Relaxed structures: Fm-3m Al(100) on Pnma GeS(100)

10 cells of Al(100) on 5 of GeS(100), with [011] along [011]; the film is strained by +1.2% and −0.8% in the plane and −0.1% along its normal. The learned potential PET-MAD placed the film on the substrate, for up to three pairs of terminations. DFT then relaxed up to 6 Å on each side of the interface, with the rest of the substrate held and the rest of the film rigid, and the same atoms of each slab alone.

The interface (Al60Ge50S50), relaxed in r2SCAN+rVV10:
160
Lattice="3.6021 4.4093 0 -10.8062 8.8186 0 0 0 50.4" pbc="T T F"
Ge -0.901 2.646 6.855
Ge -8.105 7.055 6.855
Ge -4.503 7.055 6.855
Ge -0.901 7.055 6.855
Ge -8.105 11.464 6.855
S -2.699 4.247 7.165
S 0.903 4.247 7.165
S -9.903 8.656 7.165
S -6.301 8.656 7.165
S -2.699 8.656 7.165
S -0.897 2.056 9.197
S -4.499 6.465 9.197
S -0.897 6.465 9.197
S -8.101 10.875 9.197
S -4.499 10.875 9.197
Ge -2.698 4.867 9.498
Ge 0.904 4.867 9.498
Ge -9.902 9.276 9.498
Ge -6.3 9.276 9.498
Ge -2.698 9.276 9.498
Ge -4.503 3.83 12.22
Ge -0.9 3.83 12.22
Ge 2.702 3.83 12.22
Ge -8.105 8.239 12.22
Ge -4.503 8.239 12.22
S -2.702 2.235 12.515
S 0.901 2.235 12.515
S -6.304 6.644 12.515
S -2.702 6.644 12.515
S -6.304 11.054 12.515
S -4.503 4.44 14.585
S -0.9 4.44 14.585
S 2.702 4.44 14.585
S -8.105 8.849 14.585
S -4.503 8.849 14.585
Ge 0.9 1.626 14.88
Ge -6.304 6.035 14.88
Ge -2.702 6.035 14.88
Ge 0.9 6.035 14.88
Ge -6.304 10.444 14.88
Ge -0.9 2.784 17.479
Ge -8.105 7.193 17.479
Ge -4.503 7.193 17.479
Ge -0.901 7.193 17.479
Ge -8.105 11.602 17.479
S -2.702 4.379 17.774
S 0.901 4.379 17.774
S -9.906 8.788 17.774
S -6.304 8.788 17.774
S -2.702 8.788 17.774
S -0.9 2.174 19.844
S -4.503 6.584 19.844
S -0.9 6.584 19.844
S -8.105 10.993 19.844
S -4.503 10.993 19.844
Ge -2.702 4.988 20.139
Ge 0.9 4.988 20.139
Ge -9.906 9.398 20.139
Ge -6.304 9.398 20.139
Ge -2.702 9.398 20.139
Ge -4.503 3.83 22.738
Ge -0.9 3.83 22.738
Ge 2.702 3.83 22.738
Ge -8.105 8.239 22.738
Ge -4.503 8.239 22.738
S -2.702 2.235 23.034
S 0.901 2.235 23.034
S -6.304 6.644 23.034
S -2.702 6.644 23.034
S -6.304 11.054 23.034
S -4.503 4.44 25.103
S -0.9 4.44 25.103
S 2.702 4.44 25.103
S -8.105 8.849 25.103
S -4.503 8.849 25.103
Ge 0.9 1.626 25.399
Ge -6.304 6.035 25.399
Ge -2.702 6.035 25.399
Ge 0.9 6.035 25.399
Ge -6.304 10.444 25.399
Ge -0.932 2.705 28.042
Ge -4.462 7.184 28.045
Ge -0.885 7.168 28.014
Ge -8.086 7.142 28.058
Ge -8.123 11.505 28.062
S -2.688 4.316 28.334
S 0.882 4.263 28.335
S -9.925 8.688 28.329
S -6.295 8.746 28.324
S -2.672 8.772 28.319
S -0.881 6.573 30.413
S -0.938 2.07 30.474
S -4.458 6.639 30.469
S -8.134 10.918 30.522
S -4.484 11.004 30.512
Ge 0.836 4.909 30.723
Ge -9.945 9.294 30.723
Ge -6.278 9.355 30.735
Ge -2.642 9.419 30.748
Ge -2.689 4.99 30.781
Al -7.95 6.888 33.441
Al -8.271 10.931 33.437
Al -1.39 1.723 33.498
Al -3.61 3.376 33.526
Al 0.414 3.919 33.469
Al -5.808 5.083 33.545
Al -4.011 7.285 33.493
Al -10.069 8.71 33.486
Al -6.149 9.084 33.517
Al -1.812 5.596 33.567
Al 0.559 1.869 35.495
Al -1.613 3.617 35.523
Al 2.352 4.066 35.491
Al -3.794 5.366 35.531
Al 0.196 5.821 35.525
Al -5.967 7.125 35.51
Al -1.998 7.569 35.535
Al -8.113 8.907 35.487
Al -4.164 9.336 35.506
Al -6.309 11.112 35.488
Al -1.431 1.624 37.563
Al -3.599 3.388 37.565
Al 0.37 3.831 37.562
Al -5.772 5.152 37.569
Al -1.799 5.592 37.572
Al -7.936 6.916 37.553
Al -3.973 7.357 37.563
Al -10.082 8.685 37.554
Al -6.131 9.121 37.558
Al -8.279 10.888 37.551
Al 0.54 1.846 39.574
Al -1.622 3.61 39.574
Al 2.341 4.051 39.574
Al -3.783 5.374 39.574
Al 0.179 5.815 39.574
Al -5.944 7.138 39.574
Al -1.982 7.579 39.574
Al -8.105 8.901 39.574
Al -4.143 9.342 39.574
Al -6.304 11.106 39.574
Al -1.44 1.627 41.584
Al -3.602 3.39 41.584
Al 0.361 3.831 41.584
Al -5.763 5.154 41.584
Al -1.8 5.595 41.584
Al -7.924 6.918 41.584
Al -3.962 7.359 41.584
Al -10.085 8.681 41.584
Al -6.123 9.122 41.584
Al -8.284 10.886 41.584
Al 0.542 1.846 43.611
Al -1.62 3.609 43.611
Al 2.343 4.05 43.611
Al -3.781 5.373 43.611
Al 0.182 5.814 43.611
Al -5.942 7.137 43.611
Al -1.98 7.578 43.611
Al -8.103 8.901 43.611
Al -4.141 9.341 43.611
Al -6.302 11.105 43.611

The strained slab of Fm-3m Al(100) alone (Al60), relaxed in r2SCAN+rVV10:
60
Lattice="3.6021 4.4093 0 -10.8062 8.8186 0 0 0 24" pbc="T T F"
Al -1.437 1.623 6.937
Al -3.598 3.387 6.937
Al 0.364 3.828 6.937
Al -5.759 5.151 6.937
Al -1.797 5.592 6.937
Al -7.921 6.915 6.937
Al -3.958 7.356 6.937
Al -10.082 8.678 6.937
Al -6.12 9.119 6.937
Al -8.281 10.883 6.937
Al 0.544 1.844 8.952
Al -1.617 3.607 8.952
Al 2.345 4.048 8.952
Al -3.779 5.371 8.952
Al 0.184 5.812 8.952
Al -5.94 7.135 8.952
Al -1.978 7.576 8.952
Al -8.101 8.899 8.952
Al -4.139 9.339 8.952
Al -6.3 11.103 8.952
Al -1.438 1.623 11.005
Al -3.599 3.387 11.005
Al 0.363 3.828 11.005
Al -5.76 5.151 11.005
Al -1.798 5.592 11.005
Al -7.922 6.915 11.005
Al -3.959 7.356 11.005
Al -10.083 8.678 11.005
Al -6.121 9.119 11.005
Al -8.282 10.883 11.005
Al 0.542 1.844 13.009
Al -1.619 3.607 13.009
Al 2.344 4.048 13.009
Al -3.78 5.371 13.009
Al 0.182 5.812 13.009
Al -5.941 7.135 13.009
Al -1.979 7.576 13.009
Al -8.102 8.899 13.009
Al -4.14 9.339 13.009
Al -6.301 11.103 13.009
Al -1.438 1.624 15.018
Al -3.599 3.388 15.018
Al 0.364 3.828 15.018
Al -5.76 5.151 15.018
Al -1.798 5.592 15.018
Al -7.921 6.915 15.018
Al -3.959 7.356 15.018
Al -10.082 8.679 15.018
Al -6.12 9.12 15.018
Al -8.281 10.883 15.018
Al 0.544 1.843 17.045
Al -1.617 3.607 17.045
Al 2.345 4.048 17.045
Al -3.778 5.37 17.045
Al 0.184 5.811 17.045
Al -5.939 7.134 17.045
Al -1.977 7.575 17.045
Al -8.101 8.898 17.045
Al -4.138 9.339 17.045
Al -6.3 11.102 17.045
